Relaxed structures from a DFT study of O on C's site at the 90° Shockley partial in C (Fd-3m)

They can include metastable forms and reference structures, such as a clean host or a free molecule. Learned potentials proposed many of the starting structures, and made any amorphous part.

The defect in the dipole's cell (C575O, charge +2), relaxed in r2SCAN with forces of up to 0.22 eV/Å left:
576
Lattice="12.3639 -12.4029 0.0097 13.8274 12.4029 -0.0127 0 0 10.0687" pbc="T T T"
C 12.922 -10.569 0.012
C 14.335 -10.036 0.015
C 9.907 -8.526 0.009
C 14.276 -8.492 0.012
C 11.36 -7.994 0.01
C 15.7 -7.959 0.01
C 6.917 -6.467 0.01
C 11.337 -6.442 0.01
C 15.687 -6.433 0.01
C 12.797 -5.926 0.011
C 17.129 -5.927 0.004
C 12.816 -4.381 0.012
C 17.146 -4.408 0.012
C 14.282 -3.873 0.013
C 18.591 -3.923 0.017
C 5.402 -3.85 0.003
C 9.895 -3.844 0.007
C 18.633 -2.382 0.038
C 9.957 -2.289 0.011
C 14.346 -2.331 0.014
C 2.362 -1.815 0.013
C 11.475 -1.79 0.012
C 15.813 -1.833 0.018
C 15.937 -0.285 0.008
C 2.196 -0.247 0.03
C 11.624 -0.244 0.022
C 17.398 0.216 0.044
C 0.707 0.264 0.011
C 4.98 0.318 0.046
C 13.108 0.261 0.012
C 13.248 1.807 0.011
C 22.363 1.758 -0.004
C 4.833 1.894 0.007
C 8.996 1.93 0.02
C 19.247 2.216 0.031
C 14.736 2.317 0.011
C 23.806 2.327 -0.002
C 10.429 2.377 0.009
C 19.259 3.808 0.013
C 10.486 3.902 0.006
C 14.814 3.86 0.007
C 20.752 4.343 0.003
C 11.933 4.395 0.005
C 16.299 4.364 0.007
C 11.957 5.926 0.002
C 16.319 5.921 0.003
C 7.639 5.95 -0.002
C 9.081 6.436 0.009
C 13.402 6.439 0
C 17.789 6.441 0.003
C 9.08 7.945 0.02
C 13.386 7.981 -0.004
C 17.769 8.008 -0.002
C 10.507 8.459 -0.007
C 14.824 8.504 -0.004
C 14.759 10.051 -0.006
C 20.078 -1.935 0.102
C 8.774 0.448 0.176
C 20.388 -0.468 0.378
C 7.272 0.458 0.844
C 21.893 -0.448 1.07
C 6.945 1.946 1.14
C 7.661 -3.816 1.234
C 7.673 -2.234 1.205
C 22.118 -1.943 1.248
C 18.077 -0.325 1.249
C 24.737 0.245 1.238
C 8.326 2.476 1.25
C 5.481 4.46 1.232
C 12.595 10.032 1.246
C 14.006 10.566 1.249
C 13.854 12.136 1.247
C 10.747 -10.589 1.263
C 12.174 -10.052 1.269
C 12.106 -8.506 1.268
C 16.424 -8.468 1.262
C 9.146 -8.029 1.267
C 13.543 -7.982 1.269
C 9.127 -6.452 1.265
C 13.523 -6.44 1.269
C 17.841 -6.437 1.257
C 19.284 -5.953 1.264
C 6.178 -5.942 1.269
C 10.601 -5.928 1.268
C 14.969 -5.925 1.269
C 19.292 -4.452 1.277
C 10.616 -4.367 1.269
C 14.989 -4.391 1.27
C 6.169 -4.349 1.259
C 20.724 -3.968 1.308
C 12.1 -3.861 1.271
C 16.441 -3.894 1.271
C 20.721 -2.474 1.34
C 16.497 -2.358 1.274
C 3.131 -2.322 1.273
C 12.167 -2.315 1.274
C 17.945 -1.881 1.281
C 4.59 -1.762 1.282
C 13.655 -1.808 1.274
C 9.262 -1.741 1.252
C 13.781 -0.263 1.273
C 4.436 -0.199 1.342
C 9.514 -0.19 1.315
C 15.261 0.246 1.272
C 2.892 0.293 1.302
C 10.971 0.283 1.288
C 19.897 1.692 1.325
C 11.099 1.832 1.273
C 15.432 1.788 1.27
C 2.712 1.856 1.267
C 21.535 2.217 1.262
C 12.563 2.33 1.271
C 16.961 2.279 1.274
C 4.1 2.405 1.259
C 17.027 3.836 1.265
C 21.49 3.815 1.258
C 12.635 3.871 1.265
C 8.346 3.962 1.259
C 18.526 4.334 1.274
C 9.785 4.426 1.263
C 14.101 4.38 1.265
C 9.801 5.936 1.266
C 14.126 5.924 1.261
C 18.533 5.921 1.263
C 11.239 6.439 1.26
C 15.587 6.44 1.26
C 11.228 7.964 1.257
C 15.568 7.993 1.257
C 12.652 8.491 1.253
C 17.022 8.526 1.257
C 19.539 0.158 1.443
C 7.369 -0.158 2.318
C 22.496 0.199 2.426
C 6.205 2.472 2.436
C 12.925 -10.569 2.527
C 14.336 -10.034 2.532
C 9.905 -8.529 2.523
C 14.276 -8.494 2.528
C 11.359 -7.996 2.526
C 15.7 -7.967 2.526
C 6.918 -6.467 2.526
C 11.337 -6.443 2.526
C 15.686 -6.441 2.526
C 8.391 -5.926 2.52
C 12.797 -5.927 2.528
C 17.123 -5.937 2.521
C 12.817 -4.381 2.529
C 17.137 -4.427 2.528
C 8.394 -4.341 2.512
C 18.575 -3.961 2.529
C 14.283 -3.873 2.529
C 5.433 -3.82 2.523
C 9.89 -3.837 2.528
C 18.596 -2.477 2.542
C 22.829 -2.407 2.515
C 9.941 -2.279 2.534
C 14.35 -2.332 2.53
C 5.391 -2.22 2.514
C 2.354 -1.817 2.526
C 11.468 -1.786 2.538
C 15.814 -1.833 2.53
C 7.019 -1.699 2.452
C 15.936 -0.284 2.521
C 24.041 -0.296 2.47
C 2.19 -0.247 2.534
C 17.395 0.192 2.499
C 0.711 0.264 2.516
C 13.111 0.262 2.543
C 17.655 1.739 2.546
C 13.251 1.807 2.532
C 22.338 1.759 2.493
C 4.807 1.943 2.526
C 8.965 1.88 2.519
C 14.741 2.315 2.529
C 23.798 2.32 2.504
C 10.414 2.354 2.527
C 19.261 3.81 2.549
C 10.477 3.891 2.523
C 14.816 3.86 2.524
C 6.201 3.968 2.473
C 20.755 4.344 2.523
C 11.929 4.388 2.522
C 16.302 4.363 2.524
C 7.631 4.456 2.509
C 11.954 5.922 2.519
C 16.322 5.924 2.519
C 7.639 5.957 2.52
C 9.083 6.436 2.528
C 13.401 6.437 2.518
C 17.797 6.447 2.52
C 9.082 7.941 2.538
C 13.385 7.979 2.513
C 17.78 8.024 2.514
C 10.503 8.466 2.517
C 14.822 8.502 2.513
C 14.756 10.049 2.509
C 11.854 10.545 2.498
C 19.979 -1.947 2.635
C 11.617 -0.243 2.554
C 8.821 0.318 2.556
C 19.248 2.229 2.578
C 5.029 0.446 2.697
C 19.655 -0.464 2.923
C 6.52 0.454 3.377
C 18.154 -0.45 3.624
C 21.957 -0.321 3.718
C 24.737 0.245 3.742
C 6.848 1.934 3.672
C 10.741 -10.59 3.776
C 12.171 -10.054 3.784
C 12.104 -8.507 3.785
C 16.422 -8.463 3.789
C 9.158 -8.011 3.784
C 13.542 -7.983 3.787
C 9.135 -6.445 3.781
C 13.523 -6.441 3.787
C 17.844 -6.436 3.777
C 6.178 -5.943 3.785
C 10.605 -5.923 3.784
C 14.968 -5.927 3.786
C 19.285 -5.947 3.788
C 6.17 -4.352 3.779
C 10.619 -4.366 3.785
C 14.989 -4.396 3.787
C 19.294 -4.444 3.796
C 20.729 -3.96 3.811
C 12.104 -3.86 3.787
C 16.436 -3.902 3.786
C 7.657 -3.817 3.77
C 20.724 -2.457 3.836
C 16.491 -2.377 3.788
C 3.122 -2.331 3.779
C 12.174 -2.315 3.79
C 7.665 -2.231 3.753
C 17.926 -1.929 3.775
C 22.098 -1.897 3.765
C 4.559 -1.763 3.778
C 13.664 -1.807 3.789
C 9.223 -1.741 3.812
C 13.8 -0.263 3.795
C 4.287 -0.192 3.839
C 15.289 0.245 3.785
C 2.841 0.287 3.804
C 10.921 0.289 3.824
C 20.131 1.721 3.846
C 11.09 1.832 3.792
C 15.441 1.789 3.789
C 2.707 1.859 3.785
C 12.562 2.328 3.787
C 16.96 2.286 3.787
C 21.586 2.291 3.783
C 4.099 2.42 3.786
C 8.29 2.396 3.76
C 17.026 3.84 3.785
C 21.525 3.847 3.777
C 8.328 3.926 3.768
C 12.635 3.871 3.782
C 18.524 4.345 3.792
C 9.775 4.407 3.779
C 14.102 4.379 3.781
C 5.484 4.457 3.753
C 9.796 5.925 3.781
C 14.126 5.923 3.777
C 18.532 5.924 3.781
C 11.237 6.431 3.775
C 15.586 6.437 3.777
C 11.229 7.956 3.77
C 15.567 7.99 3.772
C 12.653 8.49 3.768
C 17.018 8.521 3.772
C 12.597 10.033 3.76
C 14.009 10.566 3.764
C 13.861 12.136 3.753
C 9.367 -0.194 3.861
C 20.51 0.176 3.958
C 6.428 -0.177 4.831
C 12.923 -10.569 5.046
C 14.335 -10.036 5.05
C 9.91 -8.524 5.043
C 14.276 -8.492 5.046
C 11.362 -7.993 5.045
C 15.7 -7.959 5.044
C 6.919 -6.465 5.045
C 11.338 -6.44 5.044
C 15.688 -6.432 5.044
C 8.394 -5.929 5.037
C 12.799 -5.924 5.045
C 17.13 -5.926 5.039
C 8.4 -4.35 5.028
C 12.818 -4.379 5.046
C 17.149 -4.406 5.045
C 14.287 -3.871 5.046
C 5.402 -3.85 5.037
C 9.896 -3.843 5.042
C 22.837 -2.427 5.017
C 5.343 -2.293 5.028
C 9.958 -2.289 5.045
C 14.355 -2.329 5.048
C 2.362 -1.815 5.047
C 11.477 -1.79 5.046
C 15.831 -1.83 5.042
C 6.796 -1.725 4.963
C 15.999 -0.291 5.021
C 24.095 -0.29 5.001
C 17.562 0.201 4.987
C 22.653 0.19 4.958
C 0.708 0.264 5.044
C 13.116 0.261 5.046
C 17.702 1.739 5.021
C 13.253 1.806 5.046
C 22.373 1.76 5.03
C 4.832 1.894 5.041
C 14.743 2.314 5.043
C 23.81 2.329 5.032
C 10.429 2.377 5.044
C 6.206 2.452 4.968
C 19.269 3.813 5.048
C 10.486 3.902 5.04
C 14.816 3.859 5.041
C 6.197 3.958 5.003
C 20.757 4.349 5.037
C 7.63 4.447 5.025
C 11.933 4.395 5.039
C 16.302 4.361 5.042
C 11.957 5.925 5.036
C 16.32 5.919 5.038
C 7.638 5.951 5.033
C 9.082 6.434 5.041
C 13.402 6.439 5.034
C 17.79 6.44 5.038
C 9.083 7.939 5.047
C 13.387 7.98 5.029
C 17.769 8.008 5.032
C 10.508 8.458 5.023
C 14.824 8.504 5.03
C 14.76 10.051 5.028
C 11.863 10.541 5.014
C 18.595 -3.92 5.056
C 18.639 -2.393 5.063
C 20.083 -1.939 5.131
C 2.196 -0.247 5.064
C 11.627 -0.245 5.058
C 4.979 0.318 5.08
C 8.996 1.931 5.054
C 19.263 2.228 5.063
C 8.774 0.448 5.211
C 20.42 -0.462 5.382
C 7.272 0.458 5.878
C 21.918 -0.457 6.093
C 7.673 -2.234 6.239
C 6.945 1.946 6.175
C 10.75 -10.588 6.297
C 12.176 -10.051 6.304
C 12.107 -8.505 6.303
C 16.425 -8.467 6.297
C 9.149 -8.027 6.302
C 13.544 -7.98 6.304
C 9.128 -6.451 6.299
C 13.525 -6.438 6.304
C 17.843 -6.434 6.292
C 6.179 -5.941 6.304
C 10.602 -5.927 6.303
C 14.972 -5.922 6.303
C 19.284 -5.949 6.304
C 10.617 -4.366 6.303
C 14.993 -4.388 6.304
C 19.295 -4.444 6.313
C 6.17 -4.349 6.294
C 20.731 -3.977 6.335
C 12.103 -3.86 6.305
C 16.449 -3.887 6.304
C 7.662 -3.815 6.269
C 20.744 -2.497 6.346
C 16.508 -2.352 6.305
C 3.131 -2.322 6.307
C 12.17 -2.314 6.308
C 22.133 -1.952 6.275
C 17.967 -1.866 6.315
C 4.59 -1.762 6.316
C 13.663 -1.807 6.304
C 9.262 -1.74 6.286
C 13.797 -0.264 6.3
C 18.125 -0.33 6.315
C 9.514 -0.19 6.349
C 15.298 0.246 6.284
C 24.746 0.244 6.271
C 2.892 0.293 6.336
C 10.971 0.283 6.322
C 11.1 1.832 6.307
C 15.446 1.786 6.296
C 2.712 1.856 6.302
C 21.543 2.221 6.296
C 12.564 2.33 6.304
C 16.976 2.27 6.295
C 4.1 2.405 6.294
C 8.325 2.476 6.285
C 17.034 3.832 6.301
C 21.495 3.818 6.292
C 12.636 3.871 6.299
C 8.346 3.962 6.294
C 18.529 4.335 6.308
C 9.785 4.425 6.297
C 14.102 4.379 6.298
C 5.481 4.462 6.267
C 9.802 5.935 6.3
C 14.127 5.924 6.294
C 18.534 5.922 6.298
C 11.239 6.438 6.294
C 15.587 6.439 6.294
C 11.23 7.963 6.289
C 15.568 7.993 6.291
C 12.653 8.49 6.286
C 17.022 8.526 6.291
C 12.597 10.03 6.278
C 14.007 10.566 6.283
C 13.858 12.136 6.282
C 4.436 -0.199 6.377
C 19.922 1.703 6.358
C 19.621 0.164 6.466
C 7.369 -0.158 7.352
C 8.394 -4.341 7.546
C 22.839 -2.413 7.546
C 5.391 -2.22 7.549
C 7.019 -1.699 7.486
C 24.049 -0.297 7.504
C 17.389 0.217 7.515
C 22.512 0.194 7.456
C 22.341 1.757 7.528
C 23.8 2.32 7.539
C 6.205 2.472 7.47
C 6.202 3.969 7.508
C 7.632 4.457 7.544
C 13.385 7.979 7.547
C 17.779 8.025 7.549
C 14.822 8.502 7.547
C 14.756 10.049 7.543
C 11.86 10.543 7.532
C 12.926 -10.568 7.562
C 14.337 -10.033 7.567
C 9.905 -8.53 7.558
C 14.277 -8.491 7.563
C 11.36 -7.996 7.56
C 15.702 -7.964 7.56
C 6.918 -6.467 7.561
C 11.337 -6.443 7.561
C 15.688 -6.436 7.56
C 8.391 -5.927 7.555
C 12.798 -5.925 7.562
C 17.129 -5.93 7.556
C 12.818 -4.38 7.563
C 17.142 -4.412 7.563
C 14.286 -3.871 7.562
C 18.589 -3.934 7.574
C 5.433 -3.82 7.557
C 9.89 -3.837 7.562
C 18.607 -2.416 7.58
C 9.941 -2.279 7.567
C 14.351 -2.33 7.563
C 20.053 -1.937 7.649
C 2.354 -1.817 7.56
C 11.469 -1.786 7.57
C 15.822 -1.83 7.559
C 15.942 -0.282 7.556
C 2.19 -0.246 7.57
C 11.619 -0.243 7.585
C 0.713 0.264 7.551
C 8.821 0.318 7.59
C 13.115 0.262 7.571
C 17.667 1.738 7.595
C 13.253 1.807 7.562
C 4.808 1.944 7.56
C 8.965 1.879 7.553
C 19.255 2.229 7.612
C 14.743 2.314 7.557
C 10.415 2.354 7.561
C 19.261 3.812 7.583
C 10.477 3.891 7.557
C 14.817 3.86 7.556
C 20.755 4.343 7.557
C 11.929 4.388 7.556
C 16.303 4.363 7.557
C 11.955 5.922 7.553
C 16.322 5.924 7.553
C 7.64 5.957 7.555
C 9.084 6.436 7.563
C 13.401 6.437 7.552
C 17.797 6.447 7.554
C 9.086 7.939 7.573
C 10.507 8.463 7.551
C 5.029 0.446 7.731
C 19.999 -0.489 7.757
C 6.52 0.454 8.411
C 21.98 -0.347 8.743
C 6.848 1.934 8.706
C 10.74 -10.591 8.811
C 12.171 -10.054 8.819
C 12.104 -8.507 8.82
C 16.423 -8.462 8.823
C 9.156 -8.014 8.819
C 13.542 -7.982 8.821
C 9.133 -6.447 8.815
C 13.522 -6.441 8.821
C 17.845 -6.434 8.811
C 6.178 -5.943 8.819
C 10.604 -5.924 8.818
C 14.969 -5.926 8.82
C 19.286 -5.945 8.822
C 6.169 -4.353 8.813
C 10.618 -4.367 8.819
C 14.986 -4.394 8.822
C 19.296 -4.438 8.833
C 20.733 -3.959 8.848
C 12.103 -3.861 8.821
C 16.437 -3.902 8.823
C 7.657 -3.817 8.804
C 16.481 -2.372 8.827
C 3.121 -2.331 8.813
C 12.172 -2.316 8.823
C 7.665 -2.231 8.787
C 17.917 -1.945 8.836
C 22.115 -1.904 8.804
C 4.559 -1.763 8.812
C 13.661 -1.807 8.822
C 9.223 -1.741 8.846
O 17.983 -0.425 8.801
C 13.792 -0.261 8.824
C 15.272 0.25 8.819
C 24.736 0.245 8.779
C 2.842 0.287 8.838
C 11.09 1.832 8.825
C 15.431 1.792 8.821
C 2.707 1.86 8.819
C 12.562 2.328 8.819
C 16.948 2.289 8.823
C 21.581 2.282 8.818
C 4.1 2.421 8.82
C 8.29 2.395 8.794
C 17.023 3.843 8.819
C 21.52 3.841 8.812
C 8.329 3.925 8.802
C 12.635 3.871 8.816
C 18.521 4.345 8.826
C 9.776 4.408 8.814
C 14.101 4.378 8.814
C 5.484 4.458 8.787
C 9.796 5.926 8.817
C 14.126 5.923 8.811
C 18.531 5.925 8.815
C 11.238 6.431 8.811
C 15.586 6.438 8.811
C 11.229 7.957 8.807
C 15.566 7.99 8.806
C 12.653 8.489 8.804
C 17.018 8.521 8.806
C 12.597 10.033 8.797
C 14.009 10.566 8.8
C 13.861 12.136 8.79
C 20.734 -2.458 8.88
C 4.287 -0.192 8.874
C 9.368 -0.194 8.895
C 10.921 0.289 8.856
C 20.108 1.716 8.873
C 20.437 0.181 8.972
C 6.428 -0.177 9.865
C 6.796 -1.725 9.997
C 24.086 -0.293 10.035
C 22.63 0.191 10.002
C 6.207 2.452 10.002
C 6.197 3.958 10.036
C 8.392 -5.931 10.072
C 8.399 -4.351 10.063
C 22.835 -2.425 10.063
C 5.343 -2.293 10.062
C 17.668 1.737 10.055
C 7.631 4.446 10.058
C 11.862 10.541 10.052
